Relaxed structures from a DFT study of the reaction Cl* + H* → HCl(g) (recombinative desorption) at neighbouring atoms of two dimers in one row (Ge-Cl and Ge-H) on otherwise clean Si0.75Ge0.25(001)-2×1, strained to the lattice of Si (−1.0%)

They can include metastable forms and reference structures, such as a clean host or a free molecule. Learned potentials proposed many of the starting structures, and made any amorphous part.

A slab (Ge30H32Si82), relaxed in r2SCAN+rVV10 with the first 64 atoms held:
144
Lattice="15.3748 0 0 0 15.3748 0 0 0 25" pbc="T T F"
H 1.922 0.796 6.033
H 5.766 0.796 6.033
H 9.609 0.796 6.033
H 13.453 0.758 6
H 1.922 3.047 6.033
H 5.766 3.047 6.033
H 9.609 3.047 6.033
H 13.453 3.085 6
H 1.922 4.64 6.033
H 5.766 4.64 6.033
H 9.609 4.602 6
H 13.453 4.602 6
H 1.922 6.891 6.033
H 5.766 6.891 6.033
H 9.609 6.929 6
H 13.453 6.929 6
H 1.922 8.446 6
H 5.766 8.483 6.033
H 9.609 8.483 6.033
H 13.453 8.483 6.033
H 5.766 10.735 6.033
H 9.609 10.735 6.033
H 13.453 10.735 6.033
H 1.922 10.773 6
H 1.922 12.327 6.033
H 5.766 12.327 6.033
H 9.609 12.327 6.033
H 13.453 12.327 6.033
H 1.922 14.579 6.033
H 5.766 14.579 6.033
H 9.609 14.579 6.033
H 13.453 14.579 6.033
Si 1.922 1.922 7.009
Si 5.766 1.922 7.009
Si 9.609 1.922 7.009
Ge 13.453 1.922 7.009
Si 1.922 5.766 7.009
Si 5.766 5.766 7.009
Ge 9.609 5.766 7.009
Ge 13.453 5.766 7.009
Ge 1.922 9.609 7.009
Si 5.766 9.609 7.009
Si 9.609 9.609 7.009
Si 13.453 9.609 7.009
Si 1.922 13.453 7.009
Si 5.766 13.453 7.009
Si 9.609 13.453 7.009
Si 13.453 13.453 7.009
Si 0 1.922 8.391
Ge 3.844 1.922 8.391
Si 7.687 1.922 8.391
Si 11.531 1.922 8.391
Ge 0 5.766 8.391
Si 3.844 5.766 8.391
Si 7.687 5.766 8.391
Si 11.531 5.766 8.391
Si 0 9.609 8.391
Si 3.844 9.609 8.391
Si 7.687 9.609 8.391
Si 11.531 9.609 8.391
Ge 0 13.453 8.391
Ge 3.844 13.453 8.391
Si 7.687 13.453 8.391
Si 11.531 13.453 8.391
Si 7.604 3.849 9.74
Si 11.558 3.844 9.741
Si 3.896 7.69 9.748
Si 7.654 11.528 9.743
Si 11.533 11.529 9.738
Si 7.678 0 9.763
Ge 11.586 -0.001 9.796
Si 15.36 0.026 9.773
Si 15.321 3.816 9.773
Si 3.837 3.866 9.768
Si 0.023 7.714 9.763
Ge 7.676 7.685 9.799
Ge 11.577 7.687 9.789
Si 3.839 11.51 9.762
Si 15.348 11.507 9.762
Ge 3.907 15.372 9.839
Si 1.965 7.698 11.045
Si 9.592 11.515 11.031
Si 1.909 0.011 11.079
Si 1.886 3.839 11.054
Ge 9.572 3.848 11.055
Si 9.639 7.687 11.134
Si 1.902 11.534 11.055
Si 9.604 15.367 11.088
Si 13.511 0.008 11.247
Si 5.721 3.847 11.187
Si 13.424 3.807 11.201
Si 5.753 7.691 11.22
Ge 13.434 11.53 11.222
Ge 5.743 11.558 11.225
Ge 13.532 7.709 11.266
Si 5.838 15.356 11.256
Si 1.909 1.926 12.4
Si 9.592 1.907 12.429
Si 1.909 5.77 12.374
Si 1.924 9.615 12.393
Si 9.628 9.63 12.424
Si 9.587 13.421 12.375
Si 1.922 13.462 12.392
Si 9.628 5.77 12.463
Si 13.412 1.919 12.633
Ge 5.723 5.761 12.649
Si 13.505 13.473 12.638
Ge 5.727 1.935 12.65
Ge 13.473 5.709 12.686
Ge 5.769 9.589 12.693
Si 13.469 9.633 12.704
Si 5.784 13.477 12.685
Si 3.695 1.826 13.945
Si 11.425 1.826 13.922
Si 3.691 5.873 13.935
Si 3.714 9.463 13.949
Si 0.116 9.729 13.941
Si 0.109 13.331 13.929
Si 7.803 13.341 13.93
Ge 11.47 13.546 13.925
Si 3.746 13.597 13.907
Ge 0.046 2.024 13.964
Ge 7.757 2.039 14.03
Si 0.144 5.647 13.955
Ge 7.766 5.644 14.02
Si 11.451 5.85 13.98
Si 11.463 9.508 13.952
Si 7.82 9.762 13.955
Si 2.827 3.85 14.677
Si 10.572 3.839 14.713
Si 0.993 7.693 14.672
Ge 2.874 11.54 14.734
Si 10.559 11.507 14.7
Si 0.975 15.347 14.699
Si 8.695 15.356 14.659
Ge 8.68 7.729 14.799
Si 10.913 0.021 15.402
Si 3.204 7.671 15.412
Si 0.573 11.535 15.429
Ge 3.264 0.003 15.536
Si 0.628 3.868 15.458
Ge 11.061 7.695 15.568
Ge 8.273 11.559 15.56
Ge 8.319 3.838 15.677

A slab (Ge30H32Si82), relaxed in r2SCAN+rVV10 with the first 64 atoms held:
144
Lattice="15.3748 0 0 0 15.3748 0 0 0 25" pbc="T T F"
H 1.922 0.796 6.033
H 5.766 0.796 6.033
H 9.609 0.796 6.033
H 13.453 0.758 6
H 1.922 3.047 6.033
H 5.766 3.047 6.033
H 9.609 3.047 6.033
H 13.453 3.085 6
H 1.922 4.64 6.033
H 5.766 4.64 6.033
H 9.609 4.602 6
H 13.453 4.602 6
H 1.922 6.891 6.033
H 5.766 6.891 6.033
H 9.609 6.929 6
H 13.453 6.929 6
H 1.922 8.446 6
H 5.766 8.483 6.033
H 9.609 8.483 6.033
H 13.453 8.483 6.033
H 5.766 10.735 6.033
H 9.609 10.735 6.033
H 13.453 10.735 6.033
H 1.922 10.773 6
H 1.922 12.327 6.033
H 5.766 12.327 6.033
H 9.609 12.327 6.033
H 13.453 12.327 6.033
H 1.922 14.579 6.033
H 5.766 14.579 6.033
H 9.609 14.579 6.033
H 13.453 14.579 6.033
Si 1.922 1.922 7.009
Si 5.766 1.922 7.009
Si 9.609 1.922 7.009
Ge 13.453 1.922 7.009
Si 1.922 5.766 7.009
Si 5.766 5.766 7.009
Ge 9.609 5.766 7.009
Ge 13.453 5.766 7.009
Ge 1.922 9.609 7.009
Si 5.766 9.609 7.009
Si 9.609 9.609 7.009
Si 13.453 9.609 7.009
Si 1.922 13.453 7.009
Si 5.766 13.453 7.009
Si 9.609 13.453 7.009
Si 13.453 13.453 7.009
Si 0 1.922 8.391
Ge 3.844 1.922 8.391
Si 7.687 1.922 8.391
Si 11.531 1.922 8.391
Ge 0 5.766 8.391
Si 3.844 5.766 8.391
Si 7.687 5.766 8.391
Si 11.531 5.766 8.391
Si 0 9.609 8.391
Si 3.844 9.609 8.391
Si 7.687 9.609 8.391
Si 11.531 9.609 8.391
Ge 0 13.453 8.391
Ge 3.844 13.453 8.391
Si 7.687 13.453 8.391
Si 11.531 13.453 8.391
Si 7.649 3.849 9.742
Si 11.602 3.846 9.741
Si 3.849 7.69 9.749
Si 7.699 11.528 9.741
Si 11.568 11.529 9.745
Si 7.631 0.001 9.76
Ge 11.549 -0.001 9.794
Si 15.323 0.025 9.778
Si 15.361 3.816 9.773
Si 3.885 3.867 9.767
Ge 7.621 7.685 9.796
Ge 11.53 7.688 9.78
Si 15.352 7.714 9.765
Si 0.012 11.506 9.76
Si 3.889 11.509 9.761
Ge 3.853 15.37 9.846
Si 1.941 3.839 11.044
Si 1.909 7.696 11.047
Si 1.955 11.521 11.041
Si 9.634 11.522 11.046
Ge 9.631 3.856 11.058
Si 9.58 7.694 11.114
Si 1.853 15.371 11.105
Si 9.553 15.372 11.072
Si 5.778 3.847 11.188
Si 13.476 3.809 11.206
Si 5.692 7.686 11.225
Ge 13.487 11.537 11.224
Ge 5.807 11.551 11.226
Si 13.461 0.012 11.251
Ge 13.467 7.713 11.26
Si 5.78 15.353 11.257
Si 1.905 1.934 12.4
Si 9.607 1.904 12.412
Si 1.904 5.765 12.369
Si 9.621 5.791 12.449
Si 1.927 9.614 12.39
Si 9.622 9.619 12.418
Si 1.93 13.425 12.401
Si 9.601 13.442 12.376
Si 13.413 1.924 12.643
Si 13.505 13.481 12.643
Ge 5.727 1.935 12.655
Ge 13.466 5.719 12.686
Ge 5.717 5.754 12.655
Ge 5.763 9.584 12.697
Si 13.462 9.634 12.701
Si 5.789 13.472 12.687
Si 11.424 2.038 13.932
Si 3.692 2.077 13.94
Si 3.678 5.651 13.937
Si 0.137 5.873 13.943
Si 0.11 9.52 13.927
Si 11.448 9.746 13.935
Si 3.761 13.322 13.914
Ge 11.475 13.355 13.934
Si 0.111 13.544 13.941
Si 7.814 13.574 13.928
Ge 0.05 1.829 13.976
Ge 7.779 1.787 13.991
Si 11.433 5.62 13.969
Ge 7.769 5.917 14.008
Si 7.817 9.472 13.962
Si 3.71 9.708 13.958
Si 10.539 0.018 14.676
Si 1.015 3.863 14.718
Si 2.818 7.688 14.67
Si 0.989 11.534 14.692
Ge 8.685 11.524 14.735
Ge 2.865 15.367 14.728
Ge 8.715 3.848 14.825
Ge 10.608 7.692 14.797
Si 3.235 3.861 15.435
Si 0.603 7.702 15.39
Si 11.03 3.821 15.462
Ge 3.277 11.535 15.54
Si 10.983 11.519 15.461
Si 0.575 15.331 15.453
Si 8.335 15.317 15.45
Ge 8.245 7.749 15.644

A slab (ClGe30H35Si82), relaxed in r2SCAN+rVV10 with the first 64 atoms held:
148
Lattice="15.3748 0 0 0 15.3748 0 0 0 25" pbc="T T F"
H 1.922 0.796 6.033
H 5.766 0.796 6.033
H 9.609 0.796 6.033
H 13.453 0.758 6
H 1.922 3.047 6.033
H 5.766 3.047 6.033
H 9.609 3.047 6.033
H 13.453 3.085 6
H 1.922 4.64 6.033
H 5.766 4.64 6.033
H 9.609 4.602 6
H 13.453 4.602 6
H 1.922 6.891 6.033
H 5.766 6.891 6.033
H 9.609 6.929 6
H 13.453 6.929 6
H 1.922 8.446 6
H 5.766 8.483 6.033
H 9.609 8.483 6.033
H 13.453 8.483 6.033
H 5.766 10.735 6.033
H 9.609 10.735 6.033
H 13.453 10.735 6.033
H 1.922 10.773 6
H 1.922 12.327 6.033
H 5.766 12.327 6.033
H 9.609 12.327 6.033
H 13.453 12.327 6.033
H 1.922 14.579 6.033
H 5.766 14.579 6.033
H 9.609 14.579 6.033
H 13.453 14.579 6.033
Si 1.922 1.922 7.009
Si 5.766 1.922 7.009
Si 9.609 1.922 7.009
Ge 13.453 1.922 7.009
Si 1.922 5.766 7.009
Si 5.766 5.766 7.009
Ge 9.609 5.766 7.009
Ge 13.453 5.766 7.009
Ge 1.922 9.609 7.009
Si 5.766 9.609 7.009
Si 9.609 9.609 7.009
Si 13.453 9.609 7.009
Si 1.922 13.453 7.009
Si 5.766 13.453 7.009
Si 9.609 13.453 7.009
Si 13.453 13.453 7.009
Si 0 1.922 8.391
Ge 3.844 1.922 8.391
Si 7.687 1.922 8.391
Si 11.531 1.922 8.391
Ge 0 5.766 8.391
Si 3.844 5.766 8.391
Si 7.687 5.766 8.391
Si 11.531 5.766 8.391
Si 0 9.609 8.391
Si 3.844 9.609 8.391
Si 7.687 9.609 8.391
Si 11.531 9.609 8.391
Ge 0 13.453 8.391
Ge 3.844 13.453 8.391
Si 7.687 13.453 8.391
Si 11.531 13.453 8.391
Si 7.608 3.848 9.743
Si 11.558 3.841 9.739
Si 3.891 7.689 9.748
Si 7.664 11.526 9.742
Si 11.54 11.529 9.736
Ge 3.901 -0.001 9.837
Si 7.678 0.003 9.764
Ge 11.581 0.001 9.8
Si 15.354 0.026 9.776
Si 15.326 3.814 9.771
Si 3.842 3.866 9.77
Si 0.02 7.714 9.765
Ge 7.665 7.685 9.795
Ge 11.564 7.688 9.789
Si 3.841 11.51 9.761
Si 15.352 11.508 9.761
Si 1.961 7.695 11.047
Si 9.603 11.51 11.03
Si 1.905 0.009 11.079
Si 1.89 3.837 11.054
Ge 9.579 3.84 11.058
Si 9.622 7.692 11.13
Si 1.905 11.532 11.055
Si 9.599 15.371 11.097
Si 13.428 3.798 11.193
Si 5.726 3.852 11.192
Si 5.746 7.681 11.221
Ge 13.441 11.54 11.222
Ge 5.75 11.556 11.219
Si 13.505 0.005 11.255
Ge 13.521 7.714 11.262
Si 5.834 15.365 11.251
Si 1.908 1.924 12.399
Si 1.91 5.766 12.375
Si 9.595 5.77 12.437
Si 1.924 9.613 12.393
Si 9.633 9.627 12.415
Si 9.623 13.419 12.361
Si 1.92 13.46 12.391
Si 9.593 1.909 12.452
Si 13.411 1.92 12.64
Ge 5.729 1.938 12.657
Ge 13.49 5.703 12.665
Ge 5.735 5.756 12.665
Ge 5.754 9.588 12.684
Si 13.478 9.637 12.699
Si 5.768 13.482 12.669
Si 13.491 13.477 12.654
Si 3.692 1.828 13.945
Si 11.443 5.748 13.914
Si 3.692 5.87 13.936
Si 11.452 9.633 13.913
Si 0.118 9.733 13.941
Si 7.822 9.66 13.91
Si 0.108 13.335 13.927
Si 7.81 13.441 13.873
Ge 11.439 13.508 13.918
Si 3.742 13.599 13.909
Si 11.431 1.817 13.951
Ge 0.049 2.023 13.967
Si 0.147 5.646 13.956
Ge 7.797 5.66 14.008
Si 3.709 9.458 13.954
Ge 7.752 2.062 14.058
Si 8.741 0.034 14.683
Si 2.823 3.851 14.68
Si 0.993 7.696 14.669
Ge 2.874 11.539 14.735
Si 0.979 15.347 14.701
Si 10.516 3.792 14.753
Ge 8.401 7.716 15.148
Ge 10.888 7.691 15.19
Si 10.887 11.539 15.16
Ge 8.449 11.561 15.202
Si 3.201 7.666 15.413
Si 0.575 11.54 15.429
Si 10.951 15.371 15.399
Ge 3.267 0.005 15.539
Si 0.623 3.868 15.461
Ge 8.267 3.87 15.703
H 11.43 11.538 16.548
H 11.455 7.676 16.613
H 7.848 11.585 16.61
Cl 7.634 7.816 17.194

A slab (ClGe30H33Si82), relaxed in r2SCAN+rVV10 with the first 64 atoms held:
146
Lattice="15.3748 0 0 0 15.3748 0 0 0 25" pbc="T T F"
H 1.922 0.796 6.033
H 5.766 0.796 6.033
H 9.609 0.796 6.033
H 13.453 0.758 6
H 1.922 3.047 6.033
H 5.766 3.047 6.033
H 9.609 3.047 6.033
H 13.453 3.085 6
H 1.922 4.64 6.033
H 5.766 4.64 6.033
H 9.609 4.602 6
H 13.453 4.602 6
H 1.922 6.891 6.033
H 5.766 6.891 6.033
H 9.609 6.929 6
H 13.453 6.929 6
H 1.922 8.446 6
H 5.766 8.483 6.033
H 9.609 8.483 6.033
H 13.453 8.483 6.033
H 5.766 10.735 6.033
H 9.609 10.735 6.033
H 13.453 10.735 6.033
H 1.922 10.773 6
H 1.922 12.327 6.033
H 5.766 12.327 6.033
H 9.609 12.327 6.033
H 13.453 12.327 6.033
H 1.922 14.579 6.033
H 5.766 14.579 6.033
H 9.609 14.579 6.033
H 13.453 14.579 6.033
Si 1.922 1.922 7.009
Si 5.766 1.922 7.009
Si 9.609 1.922 7.009
Ge 13.453 1.922 7.009
Si 1.922 5.766 7.009
Si 5.766 5.766 7.009
Ge 9.609 5.766 7.009
Ge 13.453 5.766 7.009
Ge 1.922 9.609 7.009
Si 5.766 9.609 7.009
Si 9.609 9.609 7.009
Si 13.453 9.609 7.009
Si 1.922 13.453 7.009
Si 5.766 13.453 7.009
Si 9.609 13.453 7.009
Si 13.453 13.453 7.009
Si 0 1.922 8.391
Ge 3.844 1.922 8.391
Si 7.687 1.922 8.391
Si 11.531 1.922 8.391
Ge 0 5.766 8.391
Si 3.844 5.766 8.391
Si 7.687 5.766 8.391
Si 11.531 5.766 8.391
Si 0 9.609 8.391
Si 3.844 9.609 8.391
Si 7.687 9.609 8.391
Si 11.531 9.609 8.391
Ge 0 13.453 8.391
Ge 3.844 13.453 8.391
Si 7.687 13.453 8.391
Si 11.531 13.453 8.391
Si 7.606 3.849 9.744
Si 11.556 3.841 9.742
Si 3.894 7.688 9.746
Si 7.661 11.526 9.743
Si 11.539 11.529 9.736
Ge 3.897 0.001 9.833
Si 7.673 -0.001 9.762
Ge 11.583 0 9.796
Si 15.359 0.028 9.769
Si 15.32 3.816 9.774
Si 3.84 3.867 9.772
Si 0.026 7.712 9.762
Ge 7.678 7.688 9.808
Ge 11.573 7.689 9.792
Si 3.841 11.51 9.759
Si 15.351 11.507 9.761
Si 1.966 7.692 11.046
Si 9.602 11.498 11.032
Si 1.904 0.012 11.078
Si 1.886 3.84 11.055
Ge 9.575 3.85 11.061
Si 1.905 11.529 11.053
Si 9.599 15.372 11.089
Si 13.512 0.018 11.241
Si 13.422 3.81 11.201
Si 5.723 3.859 11.194
Si 5.745 7.675 11.219
Si 9.644 7.682 11.152
Ge 5.746 11.549 11.22
Ge 13.438 11.527 11.22
Si 5.826 15.371 11.243
Ge 13.534 7.698 11.259
Si 1.903 1.925 12.399
Si 9.588 1.903 12.439
Si 1.909 5.767 12.382
Si 1.921 9.611 12.392
Si 9.623 9.637 12.446
Si 9.593 13.41 12.357
Si 1.917 13.459 12.383
Si 9.612 5.762 12.47
Si 13.407 1.924 12.636
Si 13.52 13.482 12.621
Ge 5.722 1.942 12.651
Ge 13.456 5.706 12.691
Ge 5.743 5.761 12.676
Ge 5.741 9.576 12.682
Si 13.478 9.622 12.692
Si 5.742 13.487 12.653
Si 3.688 1.832 13.942
Si 11.419 1.844 13.93
Si 3.695 5.875 13.942
Si 7.797 9.595 13.919
Si 0.115 9.725 13.936
Si 0.113 13.337 13.925
Si 7.769 13.461 13.864
Si 3.73 13.601 13.909
Ge 11.487 13.58 13.901
Ge 0.041 2.028 13.968
Ge 7.742 2.089 14.046
Si 0.134 5.649 13.952
Ge 7.804 5.701 14.019
Si 11.433 5.855 13.985
Si 11.49 9.444 13.957
Si 3.702 9.453 13.957
Si 8.709 0.054 14.669
Si 2.82 3.857 14.678
Si 10.546 3.854 14.72
Si 0.989 7.69 14.673
Ge 2.867 11.536 14.731
Si 10.763 11.491 14.687
Si 0.979 15.355 14.697
Ge 8.381 11.547 15.144
Ge 8.51 7.714 15.195
Si 10.924 0.031 15.405
Si 3.196 7.666 15.422
Si 0.567 11.536 15.423
Ge 3.265 0.01 15.538
Si 0.62 3.873 15.458
Ge 11.038 7.673 15.597
Ge 8.298 3.887 15.681
H 8.034 11.59 16.631
Cl 7.474 7.819 17.137
